Relaxed structures from a DFT study of CoCp(CO)2 adsorbed on Si-terminated CoSi2(111)

They can include metastable forms and reference structures, such as a clean host or a free molecule. Learned potentials proposed many of the starting structures, and made any amorphous part.

A slab (C7Co49H5O2Si96), relaxed in rev-vdW-DF2 with the first 72 atoms held:
159
Lattice="13.1029 0 0 -6.5515 11.3475 0 0 0 30" pbc="T T F"
Si 4.368 0 6
Si 10.919 0 6
Si 1.092 1.891 6
Si 7.643 1.891 6
Si -2.184 3.783 6
Si 4.368 3.783 6
Si 1.092 5.674 6
Si 7.643 5.674 6
Si -2.184 7.565 6
Si 4.368 7.565 6
Si -5.46 9.456 6
Si 1.092 9.456 6
Co 2.184 0 6.772
Co 8.735 0 6.772
Co -1.092 1.891 6.772
Co 5.46 1.891 6.772
Co 2.184 3.783 6.772
Co 8.735 3.783 6.772
Co -1.092 5.674 6.772
Co 5.459 5.674 6.772
Co -4.368 7.565 6.772
Co 2.184 7.565 6.772
Co -1.092 9.456 6.772
Co 5.459 9.456 6.772
Si 0 0 7.544
Si 6.551 0 7.544
Si 3.276 1.891 7.544
Si 9.827 1.891 7.544
Si 0 3.783 7.544
Si 6.551 3.783 7.544
Si -3.276 5.674 7.544
Si 3.276 5.674 7.544
Si 0 7.565 7.544
Si 6.551 7.565 7.544
Si -3.276 9.456 7.544
Si 3.276 9.456 7.544
Si 2.184 0 9.088
Si 8.735 0 9.088
Si -1.092 1.891 9.088
Si 5.46 1.891 9.088
Si 2.184 3.783 9.088
Si 8.735 3.783 9.088
Si -1.092 5.674 9.088
Si 5.459 5.674 9.088
Si -4.368 7.565 9.088
Si 2.184 7.565 9.088
Si -1.092 9.456 9.088
Si 5.459 9.456 9.088
Co 0 0 9.861
Co 6.551 0 9.861
Co 3.276 1.891 9.861
Co 9.827 1.891 9.861
Co 0 3.783 9.861
Co 6.551 3.783 9.861
Co -3.276 5.674 9.861
Co 3.276 5.674 9.861
Co 0 7.565 9.861
Co 6.551 7.565 9.861
Co -3.276 9.456 9.861
Co 3.276 9.456 9.861
Si 4.368 0 10.633
Si 10.919 0 10.633
Si 1.092 1.891 10.633
Si 7.643 1.891 10.633
Si -2.184 3.783 10.633
Si 4.368 3.783 10.633
Si 1.092 5.674 10.633
Si 7.643 5.674 10.633
Si -2.184 7.565 10.633
Si 4.368 7.565 10.633
Si -5.46 9.456 10.633
Si 1.092 9.456 10.633
Si 6.548 0 12.181
Si 13.1 0.003 12.171
Si 3.238 1.889 12.194
Si 9.825 1.892 12.171
Si -0.002 3.779 12.173
Si 6.547 3.783 12.181
Si 9.844 5.64 12.195
Si 3.278 5.676 12.179
Si 0 7.57 12.181
Si 6.556 7.563 12.183
Si -3.278 9.453 12.182
Si 3.293 9.489 12.19
Co 7.642 1.891 12.923
Co 4.361 3.78 12.925
Co 1.092 5.673 12.919
Co 7.648 5.669 12.929
Co -2.185 7.561 12.926
Co 4.37 7.569 12.922
Co 1.096 9.462 12.929
Co 7.641 9.459 12.935
Co -2.189 11.345 12.924
Co 10.935 0.041 12.998
Co 1.045 1.893 13.002
Co 10.942 3.737 13
Si 2.18 -0.001 13.705
Si 8.735 0.005 13.714
Si 5.447 1.889 13.698
Si 2.182 3.783 13.706
Si 8.733 3.778 13.713
Si -1.09 5.674 13.702
Si 5.46 5.673 13.708
Si -4.363 7.555 13.711
Si 2.191 7.575 13.695
Si -1.094 9.456 13.712
Si 5.459 9.461 13.698
Si 12.01 1.886 13.823
Si 7.611 1.896 15.217
Si 4.37 3.789 15.237
Si 1.109 5.706 15.208
Si 7.64 5.676 15.244
Si -2.182 7.573 15.241
Si 4.381 7.563 15.232
Si -5.443 9.436 15.247
Si 1.082 9.457 15.239
Si -2.189 11.336 15.237
Si 10.958 0.056 15.342
Si 1.025 1.877 15.345
Si 10.934 3.749 15.332
Co 8.73 0.005 16.004
Co 5.453 1.885 15.999
Co 2.179 3.782 15.993
Co 8.722 3.785 16.005
Co -1.086 5.685 15.986
Co 5.455 5.673 16.015
Co -4.358 7.553 16.017
Co 2.191 7.563 15.995
Co -1.091 9.457 16.021
Co 5.474 9.469 15.978
Co -4.382 11.34 15.992
Si 3.288 1.887 16.629
Co 11.971 1.947 16.6
Si 3.272 9.44 16.611
Si 6.549 0.005 16.701
Si 9.674 1.899 16.718
Si 6.542 3.773 16.698
Si 0.068 3.915 16.681
Si -3.267 5.666 16.688
Si 3.271 5.672 16.697
Si 0.01 7.563 16.696
Si 6.553 7.564 16.682
Si -3.279 9.46 16.702
Si -6.501 11.279 16.836
C -1.36 2.558 18.317
Co 12.578 0.817 18.948
H 3.441 10.889 18.861
H 5.634 9.304 18.99
O -1.746 3.405 19.059
C 1.016 1.579 19.166
O 2.018 2.049 19.495
C 4.308 11.043 19.501
C 5.468 10.208 19.569
C 11.017 0.765 20.433
C 6.365 10.797 20.495
H 10.318 1.581 20.589
H -5.75 10.424 20.754
C 12.288 0.637 21.034
H -0.373 1.319 21.756

A slab (C7Co49H5O2Si96), relaxed in rev-vdW-DF2 with the first 72 atoms held:
159
Lattice="13.1029 0 0 -6.5515 11.3475 0 0 0 30" pbc="T T F"
Si 4.368 0 6
Si 10.919 0 6
Si 1.092 1.891 6
Si 7.643 1.891 6
Si -2.184 3.783 6
Si 4.368 3.783 6
Si 1.092 5.674 6
Si 7.643 5.674 6
Si -2.184 7.565 6
Si 4.368 7.565 6
Si -5.46 9.456 6
Si 1.092 9.456 6
Co 2.184 0 6.772
Co 8.735 0 6.772
Co -1.092 1.891 6.772
Co 5.46 1.891 6.772
Co 2.184 3.783 6.772
Co 8.735 3.783 6.772
Co -1.092 5.674 6.772
Co 5.459 5.674 6.772
Co -4.368 7.565 6.772
Co 2.184 7.565 6.772
Co -1.092 9.456 6.772
Co 5.459 9.456 6.772
Si 0 0 7.544
Si 6.551 0 7.544
Si 3.276 1.891 7.544
Si 9.827 1.891 7.544
Si 0 3.783 7.544
Si 6.551 3.783 7.544
Si -3.276 5.674 7.544
Si 3.276 5.674 7.544
Si 0 7.565 7.544
Si 6.551 7.565 7.544
Si -3.276 9.456 7.544
Si 3.276 9.456 7.544
Si 2.184 0 9.088
Si 8.735 0 9.088
Si -1.092 1.891 9.088
Si 5.46 1.891 9.088
Si 2.184 3.783 9.088
Si 8.735 3.783 9.088
Si -1.092 5.674 9.088
Si 5.459 5.674 9.088
Si -4.368 7.565 9.088
Si 2.184 7.565 9.088
Si -1.092 9.456 9.088
Si 5.459 9.456 9.088
Co 0 0 9.861
Co 6.551 0 9.861
Co 3.276 1.891 9.861
Co 9.827 1.891 9.861
Co 0 3.783 9.861
Co 6.551 3.783 9.861
Co -3.276 5.674 9.861
Co 3.276 5.674 9.861
Co 0 7.565 9.861
Co 6.551 7.565 9.861
Co -3.276 9.456 9.861
Co 3.276 9.456 9.861
Si 4.368 0 10.633
Si 10.919 0 10.633
Si 1.092 1.891 10.633
Si 7.643 1.891 10.633
Si -2.184 3.783 10.633
Si 4.368 3.783 10.633
Si 1.092 5.674 10.633
Si 7.643 5.674 10.633
Si -2.184 7.565 10.633
Si 4.368 7.565 10.633
Si -5.46 9.456 10.633
Si 1.092 9.456 10.633
Si 3.276 1.887 12.185
Si 9.82 1.883 12.188
Si 0.001 3.778 12.182
Si 6.552 3.773 12.189
Si -3.273 5.675 12.183
Si 3.275 5.673 12.182
Si 0.006 7.579 12.187
Si 6.554 7.567 12.184
Si -3.274 9.459 12.185
Si 3.272 9.46 12.179
Si 0.001 11.346 12.175
Si 6.54 11.345 12.189
Co 1.091 1.886 12.938
Co -2.182 3.779 12.928
Co 4.363 3.781 12.934
Co 1.091 5.673 12.927
Co 7.644 5.672 12.931
Co -2.182 7.569 12.934
Co 4.368 7.567 12.928
Co -5.457 9.458 12.937
Co -2.183 11.346 12.946
Co 7.638 1.883 12.956
Co 1.098 9.47 12.968
Co 4.357 11.345 12.961
Si 5.456 1.887 13.715
Si 12.01 1.891 13.717
Si 2.181 3.781 13.715
Si 8.736 3.778 13.705
Si -1.089 5.678 13.707
Si 5.462 5.669 13.7
Si -4.367 7.565 13.714
Si 2.185 7.567 13.693
Si -1.089 9.461 13.717
Si 5.455 9.455 13.712
Si -4.373 11.346 13.721
Si 8.731 0.005 13.761
Si -2.171 3.793 15.23
Si 4.354 3.788 15.246
Si 1.093 5.668 15.238
Si 7.65 5.677 15.245
Si 4.389 7.543 15.232
Si -2.187 7.567 15.246
Si 4.359 0.006 15.261
Si 1.099 1.895 15.253
Si 7.636 1.869 15.287
Si 7.645 9.45 15.252
Si 1.105 9.492 15.293
Si 4.348 11.343 15.289
Co -1.081 1.892 16.019
Co 5.449 1.898 16.012
Co 2.178 3.787 16.023
Co 8.74 3.78 15.996
Co -1.095 5.671 16.008
Co 5.462 5.668 16.001
Co 2.198 7.564 15.973
Co 8.735 7.556 16.019
Co -1.089 9.466 16.009
Co 5.458 9.452 16.011
Co -4.374 11.344 16.027
Co 8.728 0.017 16.175
Si 0.009 7.553 16.628
Si 3.265 1.895 16.698
Si 9.874 1.944 16.668
Si -0.003 3.792 16.711
Si 6.551 3.8 16.651
Si -3.272 5.667 16.706
Si 3.276 5.681 16.691
Si 6.547 7.563 16.699
Si -3.282 9.447 16.683
Si 3.321 9.385 16.733
Si 6.547 11.341 16.691
Si 6.468 0.017 16.861
C 1.999 10.874 17.991
O 2.758 9.873 18.382
Co 7.138 0.067 19.121
H -0.196 8.7 19.139
C 7.608 1.741 19.209
H -2.156 10.569 19.178
O 7.898 2.828 19.47
C -0.201 9.601 19.748
C -1.246 10.586 19.774
C 5.69 0.25 20.685
C 0.814 10.001 20.671
H 1.749 9.479 20.849
H 5.137 1.161 20.898
C 0.418 11.235 21.241
H 7.542 0.479 21.951

A slab (C7Co49H5O2Si96), relaxed in rev-vdW-DF2 with the first 72 atoms held:
159
Lattice="13.1029 0 0 -6.5515 11.3475 0 0 0 30" pbc="T T F"
Si 4.368 0 6
Si 10.919 0 6
Si 1.092 1.891 6
Si 7.643 1.891 6
Si -2.184 3.783 6
Si 4.368 3.783 6
Si 1.092 5.674 6
Si 7.643 5.674 6
Si -2.184 7.565 6
Si 4.368 7.565 6
Si -5.46 9.456 6
Si 1.092 9.456 6
Co 2.184 0 6.772
Co 8.735 0 6.772
Co -1.092 1.891 6.772
Co 5.46 1.891 6.772
Co 2.184 3.783 6.772
Co 8.735 3.783 6.772
Co -1.092 5.674 6.772
Co 5.459 5.674 6.772
Co -4.368 7.565 6.772
Co 2.184 7.565 6.772
Co -1.092 9.456 6.772
Co 5.459 9.456 6.772
Si 0 0 7.544
Si 6.551 0 7.544
Si 3.276 1.891 7.544
Si 9.827 1.891 7.544
Si 0 3.783 7.544
Si 6.551 3.783 7.544
Si -3.276 5.674 7.544
Si 3.276 5.674 7.544
Si 0 7.565 7.544
Si 6.551 7.565 7.544
Si -3.276 9.456 7.544
Si 3.276 9.456 7.544
Si 2.184 0 9.088
Si 8.735 0 9.088
Si -1.092 1.891 9.088
Si 5.46 1.891 9.088
Si 2.184 3.783 9.088
Si 8.735 3.783 9.088
Si -1.092 5.674 9.088
Si 5.459 5.674 9.088
Si -4.368 7.565 9.088
Si 2.184 7.565 9.088
Si -1.092 9.456 9.088
Si 5.459 9.456 9.088
Co 0 0 9.861
Co 6.551 0 9.861
Co 3.276 1.891 9.861
Co 9.827 1.891 9.861
Co 0 3.783 9.861
Co 6.551 3.783 9.861
Co -3.276 5.674 9.861
Co 3.276 5.674 9.861
Co 0 7.565 9.861
Co 6.551 7.565 9.861
Co -3.276 9.456 9.861
Co 3.276 9.456 9.861
Si 4.368 0 10.633
Si 10.919 0 10.633
Si 1.092 1.891 10.633
Si 7.643 1.891 10.633
Si -2.184 3.783 10.633
Si 4.368 3.783 10.633
Si 1.092 5.674 10.633
Si 7.643 5.674 10.633
Si -2.184 7.565 10.633
Si 4.368 7.565 10.633
Si -5.46 9.456 10.633
Si 1.092 9.456 10.633
Si 6.55 0 12.171
Si 3.272 1.891 12.182
Si 9.825 1.888 12.173
Si 6.569 3.749 12.195
Si 0.003 3.784 12.179
Si -3.275 5.679 12.181
Si 3.281 5.671 12.183
Si 0.018 7.598 12.19
Si 6.549 7.561 12.182
Si -3.279 9.456 12.181
Si 3.273 9.459 12.171
Si 6.514 11.345 12.194
Co 4.367 0 12.923
Co 1.086 1.889 12.925
Co -2.183 3.782 12.918
Co 4.373 3.778 12.929
Co 1.096 5.678 12.922
Co 7.642 5.669 12.926
Co -2.179 7.571 12.929
Co 4.365 7.567 12.936
Co 7.638 9.454 12.924
Co 10.873 0.001 13.002
Co 7.667 1.846 13.001
Co 1.109 9.497 12.998
Si 5.458 1.886 13.713
Si 12.009 1.891 13.705
Si 2.185 3.781 13.708
Si 8.738 3.782 13.702
Si -1.084 5.683 13.695
Si 5.465 5.663 13.711
Si 2.184 7.569 13.699
Si 8.733 7.564 13.712
Si -1.092 9.46 13.714
Si 5.457 9.456 13.705
Si -4.38 11.345 13.698
Si 2.184 11.342 13.823
Si 4.336 0.004 15.217
Si 1.096 1.898 15.237
Si -2.166 3.814 15.208
Si 4.365 3.785 15.244
Si 1.107 5.671 15.232
Si 7.645 5.682 15.241
Si 4.385 7.545 15.248
Si -2.193 7.566 15.239
Si 7.639 9.444 15.237
Si 7.659 1.858 15.332
Si 1.132 9.512 15.343
Si 4.302 11.333 15.344
Co 5.447 1.893 16.006
Co 12.007 1.891 15.992
Co 2.181 3.781 16.015
Co 8.741 3.794 15.986
Co -1.084 5.671 15.993
Co 5.47 5.662 16.018
Co -4.366 7.566 16.021
Co 2.2 7.578 15.98
Co 5.446 9.449 15.992
Co -1.096 9.46 16.004
Co -4.373 11.34 15.999
Co 8.696 0.057 16.601
Si -0.001 7.547 16.608
Si -6.538 11.343 16.628
Si 6.399 0.006 16.72
Si 3.267 1.881 16.698
Si 9.897 2.024 16.68
Si -0.004 3.781 16.696
Si 6.561 3.774 16.688
Si -3.265 5.672 16.696
Si 3.277 5.673 16.684
Si 6.549 7.568 16.703
Si -3.277 9.46 16.701
Si 3.328 9.388 16.839
C 8.465 0.672 18.316
H 0.255 8.873 18.827
Co 2.764 10.288 18.95
O 8.076 1.516 19.058
H 2.528 7.414 19.07
C 4.298 11.066 19.163
O 11.847 0.199 19.492
C 1.093 9.092 19.486
C 2.294 8.325 19.614
C 1.16 10.196 20.387
C 3.125 8.992 20.549
H 0.411 10.974 20.495
H 4.124 8.685 20.85
C 2.416 10.159 21.032
H 2.796 10.886 21.744

A slab (C7Co49H5O2Si96), relaxed in rev-vdW-DF2 with the first 72 atoms held:
159
Lattice="13.1029 0 0 -6.5515 11.3475 0 0 0 30" pbc="T T F"
Si 4.368 0 6
Si 10.919 0 6
Si 1.092 1.891 6
Si 7.643 1.891 6
Si -2.184 3.783 6
Si 4.368 3.783 6
Si 1.092 5.674 6
Si 7.643 5.674 6
Si -2.184 7.565 6
Si 4.368 7.565 6
Si -5.46 9.456 6
Si 1.092 9.456 6
Co 2.184 0 6.772
Co 8.735 0 6.772
Co -1.092 1.891 6.772
Co 5.46 1.891 6.772
Co 2.184 3.783 6.772
Co 8.735 3.783 6.772
Co -1.092 5.674 6.772
Co 5.459 5.674 6.772
Co -4.368 7.565 6.772
Co 2.184 7.565 6.772
Co -1.092 9.456 6.772
Co 5.459 9.456 6.772
Si 0 0 7.544
Si 6.551 0 7.544
Si 3.276 1.891 7.544
Si 9.827 1.891 7.544
Si 0 3.783 7.544
Si 6.551 3.783 7.544
Si -3.276 5.674 7.544
Si 3.276 5.674 7.544
Si 0 7.565 7.544
Si 6.551 7.565 7.544
Si -3.276 9.456 7.544
Si 3.276 9.456 7.544
Si 2.184 0 9.088
Si 8.735 0 9.088
Si -1.092 1.891 9.088
Si 5.46 1.891 9.088
Si 2.184 3.783 9.088
Si 8.735 3.783 9.088
Si -1.092 5.674 9.088
Si 5.459 5.674 9.088
Si -4.368 7.565 9.088
Si 2.184 7.565 9.088
Si -1.092 9.456 9.088
Si 5.459 9.456 9.088
Co 0 0 9.861
Co 6.551 0 9.861
Co 3.276 1.891 9.861
Co 9.827 1.891 9.861
Co 0 3.783 9.861
Co 6.551 3.783 9.861
Co -3.276 5.674 9.861
Co 3.276 5.674 9.861
Co 0 7.565 9.861
Co 6.551 7.565 9.861
Co -3.276 9.456 9.861
Co 3.276 9.456 9.861
Si 4.368 0 10.633
Si 10.919 0 10.633
Si 1.092 1.891 10.633
Si 7.643 1.891 10.633
Si -2.184 3.783 10.633
Si 4.368 3.783 10.633
Si 1.092 5.674 10.633
Si 7.643 5.674 10.633
Si -2.184 7.565 10.633
Si 4.368 7.565 10.633
Si -5.46 9.456 10.633
Si 1.092 9.456 10.633
Si 3.279 1.89 12.183
Si 9.826 1.89 12.18
Si 0.005 3.793 12.188
Si 6.551 3.784 12.182
Si 3.269 5.678 12.186
Si 9.825 5.674 12.184
Si 0.003 7.561 12.173
Si 6.533 7.564 12.19
Si 3.269 9.448 12.178
Si -3.272 9.451 12.184
Si -6.546 11.346 12.182
Si 0.007 11.328 12.189
Co 1.096 1.894 12.934
Co 7.643 1.889 12.924
Co 4.369 3.785 12.929
Co 10.916 3.781 12.93
Co 7.639 5.676 12.938
Co -2.183 7.562 12.943
Co -5.455 9.453 12.932
Co -2.183 11.343 12.934
Co 4.369 11.343 12.925
Co 1.092 5.682 12.96
Co 4.345 7.564 12.971
Co 1.098 9.434 12.977
Si -1.088 1.896 13.698
Si 5.464 1.886 13.704
Si 2.186 3.787 13.715
Si 8.733 3.782 13.714
Si -1.094 5.674 13.712
Si 5.456 5.673 13.72
Si 8.728 7.564 13.715
Si -1.091 9.449 13.711
Si 5.458 9.455 13.701
Si -4.367 11.346 13.716
Si 2.186 11.343 13.689
Si 2.175 7.557 13.783
Si 4.361 0.006 15.247
Si 10.945 0.025 15.225
Si 1.103 1.89 15.246
Si 7.649 1.899 15.236
Si 4.38 3.774 15.232
Si 10.911 3.78 15.24
Si -5.449 9.464 15.247
Si 1.096 5.702 15.288
Si 7.65 5.67 15.252
Si -2.194 7.563 15.256
Si 4.347 7.569 15.298
Si 1.1 9.415 15.312
Co 2.185 0.007 16.024
Co -1.087 1.894 15.997
Co 5.459 1.895 16.006
Co 2.191 3.784 16.011
Co 8.736 3.777 16.023
Co -1.096 5.668 16.006
Co 5.469 5.672 16.021
Co 8.732 7.566 16.02
Co -1.099 9.454 15.997
Co 5.468 9.457 15.99
Co 2.201 11.345 15.966
Co 2.176 7.561 16.239
Si 6.564 0.016 16.617
Si -0.004 3.764 16.644
Si 13.098 0 16.696
Si 3.283 1.897 16.711
Si 9.832 1.882 16.689
Si 6.552 3.773 16.709
Si 3.328 5.615 16.684
Si 9.822 5.673 16.691
Si 6.553 7.571 16.682
Si -3.281 9.457 16.694
Si 3.348 9.545 16.73
Si -0.129 7.555 16.868
C 2.119 8.11 18.016
O 2.903 9.071 18.425
H 1.451 4.808 18.783
Co 0.674 7.55 19.087
H -1.154 5.333 19.297
C 0.085 9.157 19.338
C 1.072 5.526 19.507
O -0.295 10.2 19.659
C -0.303 5.791 19.793
C 1.872 6.356 20.356
H 2.959 6.399 20.364
C -0.352 6.782 20.807
C 0.998 7.135 21.157
H -1.253 7.223 21.226
H 1.296 7.888 21.882
